Relaxed crystal structures

K2Fe2O(AsO4)2 (Pnma), relaxed in r2SCAN+U:
{"group": "Pnma", "cell": {"a": 8.551, "b": 5.772, "c": 17.911}, "sites": [["K", "4c", 0.0437, 0.25, 0.2338], ["K", "4c", 0.096, 0.25, 0.6316], ["Fe", "4a", 0, 0, 0], ["Fe", "4c", 0.2145, 0.25, 0.4326], ["As", "4c", 0.1829, 0.25, 0.8518], ["As", "4c", 0.3244, 0.25, 0.0592], ["O", "4c", 0.0074, 0.25, 0.4753], ["O", "4c", 0.0448, 0.25, 0.9226], ["O", "4c", 0.0852, 0.25, 0.7728], ["O", "4c", 0.3219, 0.25, 0.1518], ["O", "4c", 0.4391, 0.25, 0.4342], ["O", "8d", 0.1984, 0.5129, 0.3616], ["O", "8d", 0.2328, 0.0076, 0.0249]]}

KFeO2 (Pbca), relaxed in r2SCAN+U:
{"group": "Pbca", "cell": {"a": 5.591, "b": 11.22, "c": 15.937}, "sites": [["K", "8c", 0.7591, 0.014, 0.0603], ["K", "8c", 0.7959, 0.2664, 0.1832], ["Fe", "8c", 0.2655, 0.0092, 0.1896], ["Fe", "8c", 0.2796, 0.2643, 0.0651], ["O", "8c", 0.5677, 0.3029, 0.0123], ["O", "8c", 0.1436, 0.4078, 0.1019], ["O", "8c", 0.4437, 0.9782, 0.2864], ["O", "8c", 0.3275, 0.167, 0.1584]]}

K3FeO4 (Pnma), relaxed in r2SCAN+U:
{"group": "Pnma", "cell": {"a": 7.59, "b": 8.918, "c": 8.025}, "sites": [["K", "8d", -0.0426, 0.0345, 0.7768], ["K", "4c", 0.1654, 0.25, 0.4418], ["Fe", "4c", 0.2182, 0.25, 0.987], ["O", "4c", 0.0209, 0.25, 0.0973], ["O", "4c", 0.2156, 0.25, 0.7691], ["O", "8d", 0.3252, 0.0905, 0.0404]]}

K3FeO4 (Pnma), relaxed in r2SCAN:
{"group": "Pnma", "cell": {"a": 7.582, "b": 8.916, "c": 8.01}, "sites": [["K", "8d", -0.0427, 0.0344, 0.7767], ["K", "4c", 0.1646, 0.25, 0.4415], ["Fe", "4c", 0.2179, 0.25, 0.9869], ["O", "4c", 0.0209, 0.25, 0.0968], ["O", "4c", 0.2162, 0.25, 0.7695], ["O", "8d", 0.3246, 0.0916, 0.0407]]}

KFeO2 (I-42d), relaxed in r2SCAN+U:
{"group": "I-42d", "cell": {"a": 5.657, "c": 7.873}, "sites": [["Fe", "4a", 0, 0, 0], ["K", "4b", 0, 0, 0.5], ["O", "8d", 0.1288, 0.25, 0.125]]}

K2FeO3 (Cmcm), relaxed in r2SCAN+U:
{"group": "Cmcm", "cell": {"a": 12.276, "b": 6.105, "c": 5.735}, "sites": [["K", "8g", 0.1541, 0.2622, 0.25], ["Fe", "4c", 0, 0.8119, 0.25], ["O", "4a", 0, 0, 0], ["O", "8g", 0.1301, 0.696, 0.25]]}

K2FeO3 (C2/c), relaxed in r2SCAN+U:
{"group": "C2/c", "cell": {"a": 6.028, "b": 12.179, "c": 5.235, "beta": 101.67}, "sites": [["K", "4e", 0, 0.0918, 0.25], ["K", "4e", 0, 0.7394, 0.25], ["Fe", "4e", 0, 0.4472, 0.25], ["O", "4e", 0, 0.3015, 0.25], ["O", "8f", 0.1884, 0.4565, 0.0108]]}

K2FeO3 (P21/c), relaxed in r2SCAN+U:
{"group": "P2_1/c", "cell": {"a": 5.221, "b": 11.847, "c": 7.106, "beta": 122.92}, "sites": [["K", "4e", 0.2471, 0.2391, 0.5313], ["K", "4e", 0.2499, 0.5953, 0.513], ["Fe", "4e", 0.2409, 0.5533, 0.9837], ["O", "4e", 0.1842, 0.0325, 0.6876], ["O", "4e", 0.2059, 0.6917, 0.8764], ["O", "4e", 0.34, 0.0594, 0.3186]]}

K2FeO3 (P21/c), relaxed in r2SCAN:
{"group": "P2_1/c", "cell": {"a": 5.188, "b": 11.84, "c": 7.08, "beta": 122.74}, "sites": [["K", "4e", 0.2458, 0.2384, 0.5303], ["K", "4e", 0.2503, 0.5948, 0.5124], ["Fe", "4e", 0.2413, 0.5539, 0.9848], ["O", "4e", 0.1817, 0.0329, 0.6856], ["O", "4e", 0.2067, 0.6907, 0.8755], ["O", "4e", 0.343, 0.0591, 0.3191]]}

K2FeO3 (C2/c), relaxed in r2SCAN+U:
{"group": "C2/c", "cell": {"a": 9.823, "b": 7.089, "c": 5.263, "beta": 91.36}, "sites": [["K", "8f", 0.3416, 0.1455, 0.271], ["Fe", "4e", 0, 0.0808, 0.25], ["O", "4e", 0, 0.3333, 0.25], ["O", "8f", 0.1234, 0.0388, 0.997]]}

K2FeO3 (Pbcn), relaxed in r2SCAN+U:
{"group": "Pbcn", "cell": {"a": 9.826, "b": 7.151, "c": 5.25}, "sites": [["K", "8d", 0.3421, 0.1429, 0.2462], ["Fe", "4c", 0, 0.0808, 0.25], ["O", "4c", 0, 0.3315, 0.25], ["O", "8d", 0.1232, 0.0389, 0.9911]]}
